Relaxed surfaces of GeI2Ca2Sr (F222)

Miller indices refer to the conventional cell with roughly a = 9.2 Å, b = 13.2 Å, c = 27.1 Å. A slab's termination, or an adsorbate's site, needn't be the most stable one. Unless it was free, the lattice is the bulk crystal's, which may come from another functional.

A (103) slab (24 Ca, 12 Ge, 24 I and 12 Sr atoms), relaxed in r2SCAN+rVV10:
72
Lattice="13.0216 0 0 0 19.4786 0 0 0 22.6138" pbc="T T F"
I 9.885 1.552 7.786
I 3.077 14.393 7.817
Sr 9.603 17.566 7.836
I 3.206 1.632 7.929
I 6.509 4.845 7.852
Sr 3.03 5.183 7.914
Sr 3.651 17.71 7.914
Ge 13.016 4.959 8.046
Ca 0.443 7.831 7.994
I 9.383 8.427 8.043
I 12.883 11.144 8.043
Ca 0.007 2.189 8.07
Ge 3.294 8.193 8.07
Ca 6.053 8.172 8.136
Ca 9.735 11.786 8.133
Ge 9.849 14.556 8.089
Ca 6.993 14.945 8.099
Ge 6.564 17.813 8.068
Sr 9.984 5.053 8.219
I 0.147 18.061 8.156
I 6.51 11.483 8.288
Ca 6.572 1.207 8.396
Ca 3.196 11.026 8.515
Ca 12.704 14.583 8.522
Ca 12.62 4.92 10.924
Ca 3.18 8.377 10.978
Ca 6.58 18.173 10.954
Sr 10.008 14.538 11.142
I 0.015 1.514 11.206
Ge 6.539 1.606 11.231
Ca 6.832 4.505 11.195
Ge 9.72 4.905 11.228
Sr 9.568 1.887 11.315
I 3.269 5.016 11.335
I 6.435 7.914 11.308
I 12.946 8.246 11.306
I 9.78 11.143 11.279
Sr 3.057 14.272 11.299
I 3.321 17.684 11.261
Ge 3.209 11.255 11.385
Ca 0.322 11.654 11.419
Ge 0.028 14.554 11.383
I 6.526 14.645 11.408
I 9.832 17.954 11.352
Sr 3.498 1.621 11.472
Ca 9.691 7.782 11.636
Ca 6.109 11.239 11.69
Ca 0.069 17.466 11.66
Ca 6.193 1.576 14.092
Ca 9.706 5.134 14.099
Ca 0.061 14.953 14.217
I -0.001 4.677 14.326
Sr 3.473 11.107 14.395
Ca 0.483 1.214 14.515
Ge 3.338 1.603 14.525
Ca 3.224 4.373 14.48
Ge 9.805 7.967 14.544
Ca 12.563 7.987 14.477
Ca 6.518 13.971 14.544
I 6.657 17.577 14.458
Ge 0.053 17.825 14.546
I 6.372 5.015 14.571
I 2.873 7.733 14.571
Ca 6.954 8.329 14.62
Ge 6.505 11.201 14.568
Sr 9.54 10.977 14.7
I 9.717 14.528 14.685
Sr 10.162 17.928 14.7
I 9.588 1.766 14.797
I 13.02 11.315 14.762
I 3.374 14.608 14.828
Sr 3.092 18.072 14.778

A (103) slab with CO added as an adsorbate (1 C, 24 Ca, 12 Ge, 24 I, 1 O and 12 Sr atoms), relaxed in r2SCAN+rVV10 with the first 48 atoms held:
74
Lattice="13.0216 0 0 0 19.4786 0 0 0 22.6138" pbc="T T F"
I 9.885 1.552 6.536
I 6.509 4.845 6.602
I 3.077 14.393 6.567
Sr 9.603 17.566 6.586
I 3.206 1.632 6.679
Sr 3.03 5.183 6.664
Ca 0.443 7.831 6.744
Sr 3.651 17.71 6.664
Ca 0.007 2.189 6.82
Ge 13.016 4.959 6.796
Ge 3.294 8.193 6.82
I 9.383 8.427 6.793
I 12.883 11.144 6.793
Ge 9.849 14.556 6.839
Ca 6.993 14.945 6.849
Ge 6.564 17.813 6.818
Ca 6.053 8.172 6.886
Ca 9.735 11.786 6.883
I 0.147 18.061 6.906
Sr 9.984 5.053 6.969
I 6.51 11.483 7.038
Ca 6.572 1.207 7.146
Ca 3.196 11.026 7.265
Ca 12.704 14.583 7.272
Ca 12.62 4.92 9.674
Ca 3.18 8.377 9.728
Ca 6.58 18.173 9.704
Ca 6.832 4.505 9.945
Sr 10.008 14.538 9.892
I 0.015 1.514 9.956
Ge 6.539 1.606 9.981
Ge 9.72 4.905 9.978
I 9.78 11.143 10.029
Sr 3.057 14.272 10.049
I 3.321 17.684 10.011
Sr 9.568 1.887 10.065
I 3.269 5.016 10.085
I 6.435 7.914 10.058
I 12.946 8.246 10.056
Ge 3.209 11.255 10.135
Ge 0.028 14.554 10.133
I 9.832 17.954 10.102
Sr 3.498 1.621 10.222
Ca 0.322 11.654 10.169
I 6.526 14.645 10.158
Ca 9.691 7.782 10.386
Ca 6.109 11.239 10.44
Ca 0.069 17.466 10.41
Ca 6.247 1.601 12.823
Ca 9.763 5.135 12.846
I 0.008 4.774 12.912
Ca 0.054 14.903 12.966
Sr 3.48 11.089 13.143
Ca 12.578 7.977 13.225
I 6.638 17.627 13.203
Ge 3.366 1.574 13.281
I 6.436 4.959 13.347
I 2.919 7.749 13.312
Ge 9.813 7.97 13.291
Ge 6.51 11.189 13.314
Ca 6.523 13.948 13.296
Ge 0.069 17.766 13.315
Ca 3.281 4.419 13.356
Ca 6.964 8.317 13.372
I 9.704 14.526 13.432
Sr 10.169 17.899 13.45
Ca 0.448 1.15 13.524
I 9.622 1.737 13.542
Sr 9.545 10.968 13.452
I 0.003 11.339 13.513
Sr 3.086 17.97 13.477
I 3.385 14.574 13.586
C 2.216 2.814 14.725
O 1.24 2.341 15.296

A (103) slab with CO added as an adsorbate (1 C, 24 Ca, 12 Ge, 24 I, 1 O and 12 Sr atoms), relaxed in r2SCAN+rVV10 with the first 48 atoms held:
74
Lattice="13.0216 0 0 0 19.4786 0 0 0 22.6138" pbc="T T F"
I 9.885 1.552 6.536
I 6.509 4.845 6.602
I 3.077 14.393 6.567
Sr 9.603 17.566 6.586
I 3.206 1.632 6.679
Sr 3.03 5.183 6.664
Ca 0.443 7.831 6.744
Sr 3.651 17.71 6.664
Ca 0.007 2.189 6.82
Ge 13.016 4.959 6.796
Ge 3.294 8.193 6.82
I 9.383 8.427 6.793
I 12.883 11.144 6.793
Ge 9.849 14.556 6.839
Ca 6.993 14.945 6.849
Ge 6.564 17.813 6.818
Ca 6.053 8.172 6.886
Ca 9.735 11.786 6.883
I 0.147 18.061 6.906
Sr 9.984 5.053 6.969
I 6.51 11.483 7.038
Ca 6.572 1.207 7.146
Ca 3.196 11.026 7.265
Ca 12.704 14.583 7.272
Ca 12.62 4.92 9.674
Ca 3.18 8.377 9.728
Ca 6.58 18.173 9.704
Ca 6.832 4.505 9.945
Sr 10.008 14.538 9.892
I 0.015 1.514 9.956
Ge 6.539 1.606 9.981
Ge 9.72 4.905 9.978
I 9.78 11.143 10.029
Sr 3.057 14.272 10.049
I 3.321 17.684 10.011
Sr 9.568 1.887 10.065
I 3.269 5.016 10.085
I 6.435 7.914 10.058
I 12.946 8.246 10.056
Ge 3.209 11.255 10.135
Ge 0.028 14.554 10.133
I 9.832 17.954 10.102
Sr 3.498 1.621 10.222
Ca 0.322 11.654 10.169
I 6.526 14.645 10.158
Ca 9.691 7.782 10.386
Ca 6.109 11.239 10.44
Ca 0.069 17.466 10.41
Ca 6.253 1.612 12.837
Ca 9.707 5.108 12.851
Ca 0.043 14.907 12.951
I 0.017 4.672 13.072
Sr 3.474 11.1 13.145
Ca 3.248 4.373 13.231
Ca 12.564 7.971 13.229
I 6.656 17.503 13.212
Ge 3.413 1.596 13.287
I 6.369 5.043 13.315
I 2.869 7.738 13.312
Ge 9.805 7.955 13.294
Ge 6.504 11.204 13.318
Ca 6.518 13.972 13.297
Ge 0.083 17.809 13.31
Ca 6.956 8.327 13.371
I 9.752 14.481 13.447
Ca 0.577 1.265 13.481
I 9.459 1.784 13.475
Sr 9.541 10.96 13.455
I 13.02 11.332 13.506
Sr 10.115 17.871 13.538
Sr 3.205 18.085 13.484
I 3.338 14.615 13.58
C 11.945 19.038 14.785
O 12.458 0.547 15.296

A (103) slab with CO added as an adsorbate (1 C, 24 Ca, 12 Ge, 24 I, 1 O and 12 Sr atoms), relaxed in r2SCAN+rVV10 with the first 48 atoms held:
74
Lattice="13.0216 0 0 0 19.4786 0 0 0 22.6138" pbc="T T F"
I 9.885 1.552 6.536
I 6.509 4.845 6.602
I 3.077 14.393 6.567
Sr 9.603 17.566 6.586
I 3.206 1.632 6.679
Sr 3.03 5.183 6.664
Ca 0.443 7.831 6.744
Sr 3.651 17.71 6.664
Ca 0.007 2.189 6.82
Ge 13.016 4.959 6.796
Ge 3.294 8.193 6.82
I 9.383 8.427 6.793
I 12.883 11.144 6.793
Ge 9.849 14.556 6.839
Ca 6.993 14.945 6.849
Ge 6.564 17.813 6.818
Ca 6.053 8.172 6.886
Ca 9.735 11.786 6.883
I 0.147 18.061 6.906
Sr 9.984 5.053 6.969
I 6.51 11.483 7.038
Ca 6.572 1.207 7.146
Ca 3.196 11.026 7.265
Ca 12.704 14.583 7.272
Ca 12.62 4.92 9.674
Ca 3.18 8.377 9.728
Ca 6.58 18.173 9.704
Ca 6.832 4.505 9.945
Sr 10.008 14.538 9.892
I 0.015 1.514 9.956
Ge 6.539 1.606 9.981
Ge 9.72 4.905 9.978
I 9.78 11.143 10.029
Sr 3.057 14.272 10.049
I 3.321 17.684 10.011
Sr 9.568 1.887 10.065
I 3.269 5.016 10.085
I 6.435 7.914 10.058
I 12.946 8.246 10.056
Ge 3.209 11.255 10.135
Ge 0.028 14.554 10.133
I 9.832 17.954 10.102
Sr 3.498 1.621 10.222
Ca 0.322 11.654 10.169
I 6.526 14.645 10.158
Ca 9.691 7.782 10.386
Ca 6.109 11.239 10.44
Ca 0.069 17.466 10.41
Ca 6.284 1.593 12.827
Ca 9.765 5.137 12.845
I 0.005 4.756 12.906
Ca 0.058 14.915 12.969
Sr 3.481 11.092 13.144
Ca 12.579 7.973 13.225
I 6.637 17.634 13.197
Ge 3.373 1.569 13.27
I 6.432 4.975 13.347
I 2.918 7.744 13.306
Ge 9.815 7.971 13.291
Ge 6.511 11.191 13.314
Ca 6.523 13.95 13.296
Ge 0.069 17.774 13.318
Ca 0.492 1.184 13.434
Ca 3.295 4.419 13.411
Ca 6.966 8.321 13.373
I 9.7 14.531 13.43
I 9.606 1.747 13.546
Sr 9.547 10.971 13.45
I 0.004 11.331 13.513
Sr 10.177 17.908 13.455
Sr 3.085 17.986 13.465
I 3.388 14.583 13.581
C 1.986 2.533 14.766
O 2.373 3.577 15.283

A (103) slab with CO added as an adsorbate (1 C, 24 Ca, 12 Ge, 24 I, 1 O and 12 Sr atoms), relaxed in r2SCAN+rVV10 with the first 48 atoms held:
74
Lattice="13.0216 0 0 0 19.4786 0 0 0 22.6138" pbc="T T F"
I 9.885 1.552 6.536
I 6.509 4.845 6.602
I 3.077 14.393 6.567
Sr 9.603 17.566 6.586
I 3.206 1.632 6.679
Sr 3.03 5.183 6.664
Ca 0.443 7.831 6.744
Sr 3.651 17.71 6.664
Ca 0.007 2.189 6.82
Ge 13.016 4.959 6.796
Ge 3.294 8.193 6.82
I 9.383 8.427 6.793
I 12.883 11.144 6.793
Ge 9.849 14.556 6.839
Ca 6.993 14.945 6.849
Ge 6.564 17.813 6.818
Ca 6.053 8.172 6.886
Ca 9.735 11.786 6.883
I 0.147 18.061 6.906
Sr 9.984 5.053 6.969
I 6.51 11.483 7.038
Ca 6.572 1.207 7.146
Ca 3.196 11.026 7.265
Ca 12.704 14.583 7.272
Ca 12.62 4.92 9.674
Ca 3.18 8.377 9.728
Ca 6.58 18.173 9.704
Ca 6.832 4.505 9.945
Sr 10.008 14.538 9.892
I 0.015 1.514 9.956
Ge 6.539 1.606 9.981
Ge 9.72 4.905 9.978
I 9.78 11.143 10.029
Sr 3.057 14.272 10.049
I 3.321 17.684 10.011
Sr 9.568 1.887 10.065
I 3.269 5.016 10.085
I 6.435 7.914 10.058
I 12.946 8.246 10.056
Ge 3.209 11.255 10.135
Ge 0.028 14.554 10.133
I 9.832 17.954 10.102
Sr 3.498 1.621 10.222
Ca 0.322 11.654 10.169
I 6.526 14.645 10.158
Ca 9.691 7.782 10.386
Ca 6.109 11.239 10.44
Ca 0.069 17.466 10.41
Ca 6.195 1.555 12.841
Ca 9.708 5.127 12.847
Ca 0.064 14.954 12.968
I -0.001 4.679 13.075
Sr 3.453 11.107 13.138
Ca 3.224 4.364 13.233
Ca 12.565 7.98 13.228
I 6.655 17.581 13.184
Ca 0.485 1.209 13.268
Ge 3.339 1.596 13.274
I 6.373 5.012 13.323
I 2.874 7.734 13.313
Ge 9.802 7.965 13.294
Ge 6.499 11.199 13.348
Ca 6.527 13.992 13.344
Ge 0.052 17.825 13.294
Ca 6.956 8.302 13.381
Sr 9.553 10.97 13.44
I 9.739 14.505 13.428
I 9.582 1.761 13.543
I 13.017 11.296 13.506
Sr 10.159 17.916 13.454
Sr 3.093 18.062 13.535
I 3.348 14.586 13.563
C 6.442 13.036 15.594
O 6.382 12.579 16.647
